Relaxed structures from a DFT study of a Si dangling bond (backed by two Si and one O) near the interface of Hf0.5Zr0.5O2/SiO2 on Si(001)

They can include metastable forms and reference structures, such as a clean host or a free molecule. Learned potentials proposed many of the starting structures, and made any amorphous part.

A reaction's end (H5Hf17O130Si122Zr16, net moment 1 μB), relaxed in r2SCAN:
290
Lattice="10.8885 0 0 0 10.8885 0 1.0861 -0.355 38.0228" pbc="T T T"
O 2.862 2.718 0.151
O 8.372 8.041 0.187
Si 4.029 3.856 0.299
Si 9.457 9.251 0.266
Si 1.599 1.718 0.417
Si 2.01 7.046 0.396
Si 4.138 9.37 0.449
Si 7.556 1.937 0.544
Si 7.221 6.944 0.509
Si 9.25 3.655 0.598
H 6.972 10.578 0.86
Si 2.846 0.042 1.621
Si 0.253 8.158 1.559
Si 8.32 10.831 1.632
Si 5.692 2.803 1.667
Si 3.014 5.445 1.74
Si 8.327 5.389 1.842
Si 5.659 8.165 1.778
Si 0.099 2.732 1.862
Si 4.305 1.358 2.979
Si 9.811 6.793 3.03
Si 1.542 9.531 3.013
Si 1.566 4.117 3.091
Si 4.342 6.781 3.144
Si 9.722 1.278 3.178
Si 6.934 4.105 3.189
Si 7.054 9.482 3.153
Si 5.642 -0.001 4.41
Si 2.95 2.709 4.39
Si 2.917 8.177 4.402
Si 8.34 2.694 4.464
Si 0.23 5.463 4.459
Si 8.438 8.116 4.454
Si 0.228 10.827 4.48
Si 5.644 5.457 4.562
Si 6.987 1.34 5.81
Si 1.6 1.35 5.789
Si 4.26 4.058 5.825
Si 9.74 4.071 5.795
Si 1.581 6.825 5.802
Si 4.288 9.524 5.789
Si 9.756 9.486 5.836
Si 7.061 6.8 5.855
Si 8.372 -0.02 7.144
Si 0.224 2.71 7.15
Si 2.945 -0.001 7.175
Si 5.643 2.708 7.166
Si 8.399 5.416 7.201
Si 2.92 5.452 7.158
Si 0.224 8.139 7.193
Si 5.668 8.176 7.169
Si 9.728 1.344 8.503
Si 4.313 1.36 8.545
Si 1.569 4.098 8.516
Si 7.006 4.053 8.534
Si 4.303 6.79 8.521
Si 1.582 9.508 8.531
Si 7.035 9.531 8.535
Si 9.752 6.789 8.563
Si 5.697 0.01 9.895
Si 11.066 -0.039 9.858
Si 8.358 2.684 9.886
Si 2.961 2.767 9.864
Si 5.658 5.427 9.891
Si 11.106 5.426 9.913
Si 2.963 8.161 9.888
Si 8.376 8.16 9.908
Si 1.569 1.363 11.105
Si 9.692 4.067 11.228
Si 1.593 6.804 11.248
Si 4.362 9.52 11.228
Si 7.034 1.34 11.319
Si 4.325 4.088 11.303
Si 6.998 6.798 11.254
Si 9.714 9.521 11.298
Si 2.975 0.069 12.435
Si 11.07 2.639 12.467
Si 8.347 5.444 12.609
Si 2.974 5.5 12.636
Si 11.12 8.159 12.611
Si 8.338 -0.054 12.73
Si 5.688 2.714 12.691
Si 5.69 8.168 12.661
Si 1.54 4.026 13.743
Si 1.676 9.594 13.784
Si 4.29 1.296 13.963
Si 9.792 1.311 13.966
Si 9.741 6.8 13.964
Si 7.02 4.107 14.068
Si 4.262 6.908 14.078
Si 7.01 9.467 14.188
Si 2.637 2.504 15.098
Si 10.95 5.171 15.105
Si 0.568 0.173 15.204
Si 8.738 2.957 15.228
Si 5.856 5.758 15.346
Si 3.288 8.76 15.258
Si 5.104 10.386 15.277
Si 8.249 7.835 15.489
O 1.579 1.381 15.646
O 9.858 4.072 15.716
O 7.071 6.751 15.804
H 0.858 5.802 16.18
O 3.076 3.32 16.434
O 8.189 2.186 16.562
O 11.214 10.242 16.608
H 5.379 -0.068 16.677
O 2.503 8.642 16.727
O 5.1 5.42 16.751
O 8.924 8.105 16.971
Si 1.299 9.355 17.578
O 6.496 3.59 17.913
Si 7.867 2.738 18.05
Si 2.602 3.377 17.981
O 10.035 5.917 17.995
O 1.078 3.976 18.088
Si 5.314 4.666 18.155
Si 9.794 7.508 18.215
O 11.236 8.239 18.261
O 9.238 3.481 18.544
O 2.681 1.894 18.595
O 3.834 4.206 18.668
Si 10.517 4.506 18.657
O 1.984 10.254 18.737
O 7.432 1.543 19.02
O 5.932 5.602 19.324
Si 2.079 0.76 19.56
O 9.006 7.744 19.642
O 0.575 1.27 19.926
O 6.652 10.108 20.013
O 10.762 4.781 20.224
Si 7.528 0.574 20.295
O 9.125 0.274 20.455
Si 6.39 5.234 20.836
O 2.948 0.6 20.909
Si 10.386 1.042 21.083
O 7.846 4.597 21.096
Si 9.221 8.027 21.231
Hf 6.007 8.836 21.351
O 5.313 4.182 21.481
O 6.377 6.709 21.533
O 10.416 8.981 21.546
O 7.092 1.234 21.694
O 3.286 5.776 21.713
Zr 9.749 4.496 21.837
O 10.037 2.434 21.912
O 4.153 8.262 21.937
O 9.365 6.635 22.109
O 7.886 8.621 22.057
O 2.88 3.16 22.206
Si 3.919 4.382 22.242
O 1.56 7.687 22.2
O 11.019 0.298 22.381
Si 3.034 7.198 22.423
O 5.407 10.31 22.62
Hf 3.172 1.062 22.818
Zr 0.694 9.242 23.148
O 11.326 4.815 23.179
O 2.583 9.989 23.319
Zr 7.611 6.67 23.373
Hf 6.598 0.878 23.587
O 4.918 1.973 23.624
O 1.609 1.83 23.77
O 3.863 4.611 23.901
O 6.483 5.042 23.859
Hf 10.448 1.565 23.988
O 8.428 1.994 24.042
O 8.881 4.895 23.97
O 3.357 7.214 24.096
O 5.893 7.642 24.093
Hf 1.868 3.841 24.217
Zr 4.444 9.221 24.174
O 11.493 7.849 24.727
Zr 10.453 6.039 24.79
O 8.749 7.485 24.843
O 10.637 10.651 24.8
O 6.266 10.171 24.934
Hf 5.054 5.953 25.031
O 3.731 0.346 25.113
Zr 7.535 3.64 25.069
O 11.008 3.097 25.304
O 1.416 5.489 25.514
O 6.599 1.699 25.595
Zr 4.558 2.233 25.795
O 2.715 3.032 25.959
O 5.606 4.052 25.977
Hf 2.166 7.333 26.071
O 3.724 8.778 26.093
O 6.725 6.293 26.365
O 3.788 6.06 26.57
O 8.639 9.765 26.594
O 9.803 6.009 26.669
Zr 6.835 -0.237 26.822
Hf 8.318 7.601 26.848
Hf 10.542 10.455 26.847
O 1.473 0.801 26.922
O 1.281 9.136 26.936
O 8.014 3.764 26.975
Zr 3.037 10.486 26.974
O 9.947 1.486 27.118
Hf 0.937 2.739 27.209
O 4.732 0.888 27.411
O 6.532 8.803 27.634
Zr 6.509 4.94 27.947
O 1.898 6.881 28.109
O 9.971 7.938 28.115
O 7.304 1.147 28.255
O 10.408 3.938 28.268
O 2.254 3.773 28.395
Hf 8.894 2.523 28.465
O 4.915 3.654 28.485
Zr 3.365 5.484 28.562
O 8.035 6.191 28.612
Hf 9.968 5.877 28.832
O 5.224 6.41 28.927
O 10.619 10.35 28.942
O 2.786 9.712 28.959
Zr 0.834 8.528 29.064
Zr 5.624 1.891 29.278
O 0.923 1.877 29.43
O 7.304 3.481 29.48
Hf 5.788 8.337 29.472
O 5.426 10.473 29.727
O 3.742 1.504 29.966
O 11.084 6.943 30.21
Hf 2.364 2.964 30.283
O 9.269 1.898 30.359
O 2.929 5.101 30.458
O 7.392 8.206 30.471
Hf 3.623 10.365 30.602
Zr 10.896 0.504 30.675
O 9.55 4.704 30.795
O 4.428 8.476 30.984
O 0.919 9.376 30.987
O 5.84 2.539 31.334
Zr 7.924 3.268 31.494
O 1.983 0.876 31.689
O 1.049 3.702 31.71
Si 10.583 4.532 32.015
Si 7.72 8.421 32.037
O 3.49 3.368 32.167
O 7.087 4.977 32.166
Hf 11.173 7.881 32.236
O 2.404 7.231 32.35
O 9.182 7.864 32.3
O 9.889 0.129 32.394
O 7.474 9.972 32.402
Si 4.834 2.615 32.615
Zr 2.52 5.191 32.561
O 7.794 1.72 32.719
O 11.232 5.831 32.71
O 3.228 9.853 32.784
O 6.513 7.621 32.872
Si 8.409 0.265 33.024
O 4.288 1.128 33.002
Si 2.77 0.492 33.081
O 9.769 3.622 33.124
O 4.741 5.968 33.054
Hf 4.069 7.97 33.05
Si 6.388 5.968 33.2
O 5.436 3.349 33.943
O 11.2 8.734 34.026
O 1.938 0.792 34.398
O 2.439 5.227 34.525
O 8.254 0.099 34.648
O 7.195 5.849 34.612
Si 9.992 3.473 34.783
O 3.417 7.644 34.911
O 11.504 2.893 35.145
O 8.765 2.574 35.277
O 9.254 7.488 35.341
O 3.48 2.568 35.42
O 9.667 4.946 35.35
Si 1.955 1.97 35.525
Si 5.106 2.828 35.47
Si 2.446 6.486 35.544
Si 10.753 8.156 35.457
Si 7.812 1.305 35.629
O 6.194 1.602 35.613
Si 8.498 6.072 35.57
O 11.824 7.001 35.83
O 5.431 3.828 36.719
O 10.805 9.239 36.697
O 1.866 1.282 36.992
O 2.875 5.913 37.005
O 8.211 0.922 37.131
O 7.886 5.972 37.074
H 10.843 3.768 37.313
H 5.869 9.577 37.254
O 4.141 7.876 38.001

A reaction's end (H5Hf17O130Si122Zr16, net moment 1 μB), relaxed in r2SCAN:
290
Lattice="10.8885 0 0 0 10.8885 0 1.0861 -0.355 38.0228" pbc="T T T"
O 2.852 2.737 0.143
O 8.322 8.113 0.2
Si 4.034 3.859 0.287
Si 9.463 9.272 0.265
Si 1.588 1.742 0.416
Si 2.006 7.052 0.387
Si 7.207 6.97 0.499
Si 4.11 9.4 0.456
Si 7.512 1.802 0.573
Si 9.183 3.583 0.607
Si 0.243 8.153 1.548
Si 2.817 0.068 1.624
Si 8.486 0.024 1.717
Si 5.676 2.785 1.655
Si 3.034 5.465 1.726
Si 8.311 5.387 1.804
Si 5.644 8.193 1.754
Si 0.102 2.77 1.858
Si 4.275 1.384 2.982
Si 9.787 6.798 3.005
Si 1.528 9.534 3.007
Si 1.563 4.161 3.076
Si 4.346 6.802 3.139
Si 7.039 9.579 3.053
Si 9.786 1.298 3.199
Si 6.928 4.105 3.165
Si 5.632 0.03 4.39
Si 2.931 2.742 4.384
Si 8.351 2.709 4.447
Si 0.218 5.494 4.448
Si 2.917 8.194 4.391
Si 8.406 8.17 4.377
Si 5.647 5.465 4.546
Si 0.255 10.84 4.504
Si 1.608 1.375 5.797
Si 6.983 1.367 5.791
Si 4.251 4.082 5.815
Si 9.735 4.095 5.783
Si 7.06 6.84 5.813
Si 1.572 6.85 5.79
Si 4.287 9.547 5.772
Si 9.734 9.501 5.808
Si 8.361 0.001 7.127
Si 0.216 2.732 7.142
Si 2.911 5.476 7.146
Si 5.664 8.194 7.148
Si 2.953 0.022 7.17
Si 5.638 2.732 7.151
Si 8.395 5.454 7.173
Si 0.208 8.163 7.174
Si 4.316 1.382 8.538
Si 9.718 1.365 8.488
Si 1.562 4.119 8.505
Si 7.001 4.087 8.51
Si 4.296 6.813 8.505
Si 1.572 9.533 8.511
Si 7.027 9.55 8.519
Si 9.746 6.811 8.55
Si 11.058 -0.017 9.844
Si 5.694 0.028 9.886
Si 8.349 2.711 9.866
Si 2.956 2.788 9.852
Si 5.65 5.45 9.876
Si 11.098 5.446 9.901
Si 2.952 8.184 9.87
Si 8.369 8.181 9.893
Si 1.562 1.384 11.091
Si 9.684 4.087 11.215
Si 1.586 6.825 11.235
Si 6.99 6.819 11.241
Si 4.353 9.539 11.215
Si 7.029 1.364 11.304
Si 4.319 4.109 11.29
Si 9.707 9.541 11.284
Si 2.966 0.089 12.422
Si 11.061 2.659 12.454
Si 2.966 5.519 12.623
Si 8.338 5.463 12.597
Si 5.681 8.186 12.649
Si 11.111 8.178 12.598
Si 8.331 -0.033 12.716
Si 5.68 2.733 12.678
Si 1.531 4.045 13.731
Si 1.668 9.612 13.77
Si 4.281 1.314 13.95
Si 9.785 1.329 13.953
Si 9.733 6.819 13.952
Si 7.012 4.125 14.056
Si 4.254 6.924 14.067
Si 7.002 9.487 14.175
Si 2.628 2.521 15.086
Si 10.941 5.188 15.094
Si 0.56 0.19 15.191
Si 8.73 2.973 15.217
Si 3.279 8.777 15.245
Si 5.847 5.773 15.337
Si 5.095 10.405 15.263
Si 8.241 7.852 15.479
O 1.57 1.397 15.633
O 9.849 4.089 15.704
O 7.061 6.77 15.79
H 0.847 5.819 16.171
O 3.067 3.334 16.424
O 8.181 2.2 16.549
O 11.204 10.256 16.594
H 5.37 -0.049 16.663
O 5.098 5.43 16.744
O 2.492 8.654 16.712
O 8.914 8.117 16.963
Si 1.289 9.367 17.564
O 6.486 3.592 17.906
Si 7.859 2.745 18.04
Si 2.592 3.389 17.971
O 10.027 5.928 17.988
O 1.068 3.989 18.078
Si 5.307 4.673 18.148
Si 9.785 7.519 18.207
O 11.226 8.253 18.248
O 9.229 3.491 18.532
O 2.67 1.906 18.584
Si 10.507 4.516 18.649
O 3.825 4.216 18.658
O 1.976 10.264 18.723
O 7.432 1.545 19.008
O 5.926 5.605 19.32
Si 2.071 0.769 19.549
O 8.998 7.753 19.635
O 11.456 1.276 19.917
O 6.646 10.111 20.004
O 10.751 4.786 20.217
Si 7.522 0.578 20.286
O 9.118 0.276 20.45
Si 6.382 5.234 20.832
O 2.941 0.605 20.896
Si 10.381 1.044 21.076
O 7.838 4.595 21.091
Si 9.211 8.029 21.226
Hf 6.001 8.836 21.34
O 5.305 4.182 21.476
O 6.37 6.708 21.53
O 10.406 8.982 21.545
O 7.083 1.239 21.683
O 3.278 5.774 21.709
Zr 9.742 4.498 21.832
O 10.031 2.435 21.906
O 4.148 8.26 21.934
O 9.353 6.636 22.102
O 7.876 8.623 22.051
O 2.871 3.16 22.199
Si 3.911 4.38 22.238
O 1.555 7.688 22.193
O 11.018 0.299 22.372
Si 3.027 7.197 22.418
O 5.402 10.307 22.61
Hf 3.162 1.061 22.808
Zr 0.688 9.24 23.143
O 11.319 4.816 23.175
O 2.577 9.989 23.31
Zr 7.602 6.669 23.37
Hf 6.591 0.878 23.576
O 4.907 1.969 23.614
O 1.603 1.83 23.766
O 3.856 4.607 23.898
O 6.476 5.04 23.858
Hf 10.442 1.566 23.981
O 8.421 1.992 24.036
O 8.873 4.894 23.964
O 3.35 7.212 24.091
O 5.886 7.638 24.094
Hf 1.86 3.841 24.214
Zr 4.438 9.219 24.167
O 11.485 7.846 24.721
Zr 10.444 6.036 24.789
O 8.74 7.481 24.843
O 10.63 10.65 24.792
O 6.261 10.17 24.924
Hf 5.047 5.949 25.03
O 3.724 0.341 25.108
Zr 7.527 3.638 25.067
O 10.999 3.095 25.3
O 1.408 5.486 25.51
O 6.59 1.699 25.584
Zr 4.548 2.23 25.783
O 2.706 3.03 25.956
O 5.597 4.048 25.976
Hf 2.159 7.33 26.067
O 3.717 8.776 26.086
O 6.717 6.29 26.368
O 3.781 6.057 26.568
O 8.633 9.757 26.591
O 9.795 6.005 26.669
Zr 6.831 -0.241 26.812
Hf 8.312 7.595 26.848
Hf 10.536 10.454 26.839
O 1.466 0.798 26.919
O 1.273 9.133 26.93
O 8.004 3.76 26.974
Zr 3.032 10.484 26.968
O 9.937 1.483 27.111
Hf 0.929 2.736 27.208
O 4.721 0.891 27.403
O 6.518 8.805 27.628
Zr 6.501 4.938 27.951
O 1.891 6.877 28.102
O 9.961 7.928 28.118
O 7.292 1.143 28.246
O 10.396 3.934 28.27
O 2.243 3.77 28.395
Hf 8.883 2.518 28.459
O 4.904 3.661 28.494
Zr 3.359 5.479 28.56
O 8.029 6.182 28.616
Hf 9.962 5.87 28.837
O 5.215 6.415 28.929
O 10.612 10.344 28.932
O 2.788 9.697 28.952
Zr 11.716 8.521 29.057
Zr 5.611 1.883 29.272
O 0.906 1.877 29.424
O 7.296 3.473 29.479
Hf 5.78 8.343 29.47
O 5.412 10.478 29.721
O 3.725 1.502 29.96
O 11.087 6.936 30.208
Hf 2.348 2.962 30.286
O 9.253 1.884 30.354
O 7.402 8.224 30.443
O 2.91 5.101 30.455
Hf 3.607 10.363 30.598
Zr 10.883 0.498 30.665
O 9.545 4.69 30.814
O 4.44 8.49 31.003
O 0.918 9.377 30.975
O 5.839 2.506 31.331
Zr 7.92 3.251 31.492
O 1.957 0.893 31.681
O 1.045 3.698 31.726
Si 10.577 4.523 32.038
Si 7.731 8.414 32.012
O 3.497 3.372 32.157
O 7.066 4.95 32.161
Hf 11.187 7.879 32.233
O 9.195 7.867 32.278
O 9.884 0.115 32.391
O 2.411 7.234 32.356
O 7.467 9.959 32.402
Si 4.827 2.597 32.606
Zr 2.524 5.199 32.561
O 7.797 1.711 32.732
O 11.228 5.83 32.717
O 6.532 7.597 32.833
O 3.169 9.846 32.761
Si 8.406 0.252 33.023
O 4.265 1.111 32.985
Si 2.74 0.488 33.07
O 9.761 3.611 33.148
O 4.736 5.978 33.065
Hf 4.079 7.991 33.072
Si 6.384 5.959 33.187
O 5.435 3.323 33.936
O 11.202 8.726 34.027
H 5.608 9.635 34.299
O 1.923 0.79 34.397
O 2.426 5.213 34.527
O 8.242 0.068 34.645
O 7.19 5.845 34.601
Si 9.982 3.451 34.807
H 5.16 9.361 34.839
O 3.39 7.636 34.917
O 11.506 2.894 35.152
O 8.787 2.519 35.333
O 9.251 7.481 35.332
O 3.482 2.551 35.417
O 9.639 4.923 35.37
Si 1.952 1.966 35.524
Si 5.109 2.81 35.465
Si 2.426 6.471 35.544
Si 10.749 8.15 35.455
O 6.194 1.583 35.617
Si 8.488 6.069 35.564
Si 7.807 1.257 35.651
O 11.806 6.986 35.84
O 5.438 3.821 36.704
O 10.803 9.24 36.691
O 1.861 1.28 36.992
O 2.873 5.909 37.003
O 8.161 0.8 37.15
O 7.869 6.001 37.066
H 10.753 3.651 37.3
O 4.113 7.91 37.991

A reaction's end (H5Hf17O130Si122Zr16, net moment 1 μB), relaxed in r2SCAN:
290
Lattice="10.8885 0 0 0 10.8885 0 1.0861 -0.355 38.0228" pbc="T T T"
O 3.064 8.235 0.027
Si 1.428 1.684 0.136
O 2.883 2.448 0.085
O 8.39 8.024 0.22
Si 3.97 3.676 0.293
Si 9.491 9.221 0.296
Si 2.035 7.019 0.397
Si 7.26 6.893 0.519
Si 4.182 9.321 0.537
Si 7.53 1.76 0.562
Si 9.233 3.507 0.622
Si 0.286 8.111 1.582
Si 5.69 2.711 1.675
Si 3.014 5.346 1.7
Si 8.474 10.843 1.719
Si 0.159 2.615 1.846
Si 8.362 5.305 1.829
Si 5.699 8.078 1.802
Si 3.086 10.765 1.978
Si 9.834 6.731 3.028
Si 4.414 1.348 3.144
Si 1.585 4.041 3.077
Si 4.356 6.679 3.133
Si 1.567 9.425 3.111
Si 7.073 9.495 3.093
Si 9.801 1.199 3.205
Si 6.957 4.034 3.181
Si 2.97 2.683 4.442
Si 2.954 8.062 4.447
Si 8.454 8.096 4.41
Si 8.385 2.628 4.462
Si 0.253 5.395 4.457
Si 0.277 10.768 4.544
Si 5.729 10.833 4.494
Si 5.673 5.386 4.567
Si 1.639 1.303 5.831
Si 9.766 4.016 5.803
Si 1.608 6.729 5.836
Si 7.089 6.767 5.832
Si 4.324 9.454 5.806
Si 7.066 1.29 5.864
Si 4.293 4.015 5.864
Si 9.775 9.421 5.851
Si 2.986 -0.06 7.195
Si 0.25 2.662 7.174
Si 5.683 2.655 7.186
Si 2.954 5.389 7.205
Si 8.425 5.378 7.192
Si 0.25 8.073 7.201
Si 5.704 8.117 7.185
Si 8.428 10.81 7.19
Si 9.771 1.296 8.538
Si 1.596 4.038 8.548
Si 7.038 4.017 8.541
Si 4.335 6.743 8.546
Si 1.607 9.454 8.538
Si 4.349 1.306 8.562
Si 9.776 6.735 8.575
Si 7.065 9.477 8.555
Si 11.107 -0.091 9.882
Si 5.729 -0.038 9.912
Si 8.386 2.644 9.896
Si 2.993 2.709 9.887
Si 5.69 5.379 9.91
Si 11.131 5.378 9.93
Si 2.989 8.118 9.902
Si 8.407 8.109 9.925
Si 1.604 1.311 11.131
Si 9.716 4.023 11.243
Si 4.386 9.48 11.242
Si 7.062 1.3 11.331
Si 4.354 4.04 11.318
Si 1.618 6.761 11.259
Si 7.026 6.753 11.271
Si 9.744 9.474 11.313
Si 3.009 0.025 12.462
Si 11.094 2.594 12.477
Si 8.374 5.401 12.625
Si 3.001 5.458 12.643
Si 11.149 8.116 12.627
Si 8.366 -0.094 12.739
Si 5.716 2.671 12.708
Si 5.712 8.129 12.667
Si 1.561 3.988 13.746
Si 1.7 9.553 13.803
Si 4.319 1.259 13.987
Si 9.813 1.274 13.978
Si 9.766 6.761 13.976
Si 7.042 4.072 14.083
Si 4.28 6.877 14.081
Si 7.029 9.431 14.19
Si 2.658 2.472 15.105
Si 10.977 5.133 15.114
Si 0.59 0.14 15.213
Si 8.762 2.924 15.239
Si 5.873 5.732 15.346
Si 3.31 8.726 15.28
Si 5.131 10.347 15.296
Si 8.267 7.803 15.489
O 1.602 1.346 15.654
O 9.888 4.033 15.726
O 7.093 6.716 15.813
H 0.89 5.763 16.186
O 3.08 3.305 16.436
O 8.208 2.161 16.575
O 11.232 10.212 16.617
H 5.418 -0.117 16.696
O 5.088 5.414 16.741
O 2.526 8.617 16.751
O 8.941 8.097 16.964
Si 1.315 9.331 17.592
O 6.515 3.61 17.882
Si 7.87 2.74 18.049
Si 2.607 3.363 17.982
O 10.035 5.904 17.982
O 1.084 3.966 18.097
Si 5.315 4.663 18.145
Si 9.802 7.494 18.211
O 11.25 8.214 18.27
O 2.682 1.878 18.589
O 9.243 3.472 18.554
O 3.843 4.188 18.666
Si 10.521 4.5 18.656
O 1.985 10.238 18.753
O 7.398 1.565 19.024
O 5.924 5.607 19.31
Si 2.071 0.755 19.561
O 9.003 7.739 19.63
O 11.455 1.273 19.912
O 6.632 10.123 20.004
O 10.758 4.797 20.22
Si 7.51 0.587 20.29
O 9.109 0.294 20.433
Si 6.368 5.254 20.828
O 2.934 0.61 20.914
Si 10.37 1.06 21.065
O 7.825 4.621 21.095
Si 9.207 8.044 21.215
Hf 5.982 8.857 21.346
O 5.289 4.204 21.473
O 6.35 6.732 21.515
O 10.395 9.009 21.526
O 7.083 1.244 21.692
O 3.262 5.8 21.7
Zr 9.73 4.518 21.825
O 10.018 2.455 21.89
O 4.122 8.29 21.913
O 7.868 8.636 22.035
O 9.354 6.658 22.103
O 2.855 3.184 22.194
Si 3.893 4.406 22.23
O 1.532 7.709 22.189
O 10.997 0.322 22.369
Si 3.007 7.224 22.406
O 5.382 10.336 22.611
Hf 3.149 1.089 22.819
Zr 0.668 9.269 23.134
O 11.301 4.843 23.166
O 2.556 10.012 23.313
Zr 7.589 6.699 23.352
Hf 6.574 0.904 23.581
O 4.899 2.008 23.61
O 1.581 1.86 23.76
O 6.455 5.077 23.84
O 3.835 4.637 23.89
Hf 10.421 1.595 23.971
O 8.402 2.028 24.027
O 8.855 4.927 23.956
O 3.333 7.244 24.081
O 5.866 7.678 24.061
Hf 1.839 3.871 24.206
Zr 4.417 9.251 24.161
O 11.467 7.885 24.715
O 10.603 -0.207 24.784
Zr 10.426 6.076 24.77
O 8.72 7.525 24.82
O 6.231 10.204 24.931
Zr 7.508 3.675 25.047
Hf 5.025 5.99 25.008
O 3.699 0.388 25.091
O 10.978 3.128 25.287
O 1.387 5.524 25.5
O 6.573 1.735 25.585
Zr 4.532 2.277 25.777
O 2.687 3.067 25.949
O 5.581 4.092 25.955
Hf 2.136 7.369 26.059
O 3.693 8.816 26.079
O 6.689 6.344 26.338
O 3.761 6.096 26.555
O 9.773 6.056 26.645
O 8.602 9.808 26.577
Zr 6.8 -0.193 26.816
Hf 8.286 7.647 26.824
Hf 10.507 10.493 26.83
O 1.435 0.838 26.897
O 1.251 9.176 26.921
O 7.985 3.814 26.952
Zr 3.001 10.529 26.951
O 9.91 1.524 27.104
Hf 0.905 2.778 27.196
O 4.698 0.932 27.391
O 6.498 8.843 27.62
Zr 6.477 4.991 27.917
O 1.868 6.922 28.097
O 9.943 7.988 28.09
O 7.271 1.196 28.242
O 10.378 3.987 28.239
Hf 8.862 2.576 28.445
O 4.879 3.704 28.45
O 2.22 3.817 28.383
Zr 3.334 5.522 28.546
O 8.002 6.244 28.577
Hf 9.936 5.926 28.806
O 5.19 6.453 28.912
O 2.748 9.766 28.944
O 10.582 10.393 28.924
Zr 11.689 8.574 29.051
Zr 5.588 1.949 29.249
O 0.884 1.923 29.394
O 7.263 3.535 29.451
Hf 5.749 8.378 29.453
O 5.393 10.519 29.701
O 3.71 1.561 29.941
O 11.046 6.994 30.195
O 9.235 1.962 30.341
Hf 2.318 3.005 30.268
O 2.9 5.134 30.448
O 7.353 8.23 30.449
Zr 10.854 0.555 30.646
Hf 3.596 10.42 30.578
O 9.494 4.783 30.728
O 4.386 8.53 30.967
O 11.756 9.426 30.974
O 5.787 2.621 31.302
Zr 7.869 3.331 31.472
O 1.947 0.934 31.641
O 0.975 3.755 31.671
Si 10.513 4.601 31.956
Si 7.671 8.471 32.013
O 3.423 3.409 32.181
O 7.048 5.047 32.158
Hf 11.122 7.94 32.229
O 2.348 7.282 32.333
O 9.133 7.921 32.297
O 7.425 10.028 32.345
O 9.846 0.175 32.36
Zr 2.452 5.242 32.537
Si 4.791 2.672 32.59
O 7.741 1.764 32.683
O 11.17 5.878 32.686
O 3.168 9.909 32.767
O 4.259 1.17 32.949
O 6.461 7.687 32.854
Si 8.363 0.311 32.98
Si 2.729 0.557 33.041
O 9.628 3.707 33.032
O 4.689 6.027 33.028
Hf 4.014 8.024 33.029
Si 6.333 6.035 33.184
O 5.437 3.39 33.909
O 11.159 8.765 34.035
O 1.881 0.913 34.334
O 2.424 5.282 34.5
O 8.227 0.115 34.6
O 7.108 5.936 34.618
Si 9.896 3.549 34.683
O 11.462 3.095 34.873
O 3.371 7.708 34.897
Si 1.879 2.195 35.345
O 3.46 2.645 35.315
O 8.771 2.567 35.266
O 9.563 4.999 35.281
Si 5.092 2.842 35.425
O 9.207 7.543 35.36
Si 2.421 6.533 35.529
Si 10.722 8.18 35.466
Si 7.797 1.301 35.608
O 6.182 1.617 35.559
Si 8.428 6.135 35.558
O 11.785 7.01 35.819
O 5.381 3.763 36.741
O 10.806 9.239 36.728
O 1.601 1.762 36.854
O 2.879 5.952 36.977
O 8.163 0.849 37.106
O 7.866 5.991 37.076
H 10.713 3.622 37.297
H 5.875 9.618 37.368
H 2.68 -0.126 37.925
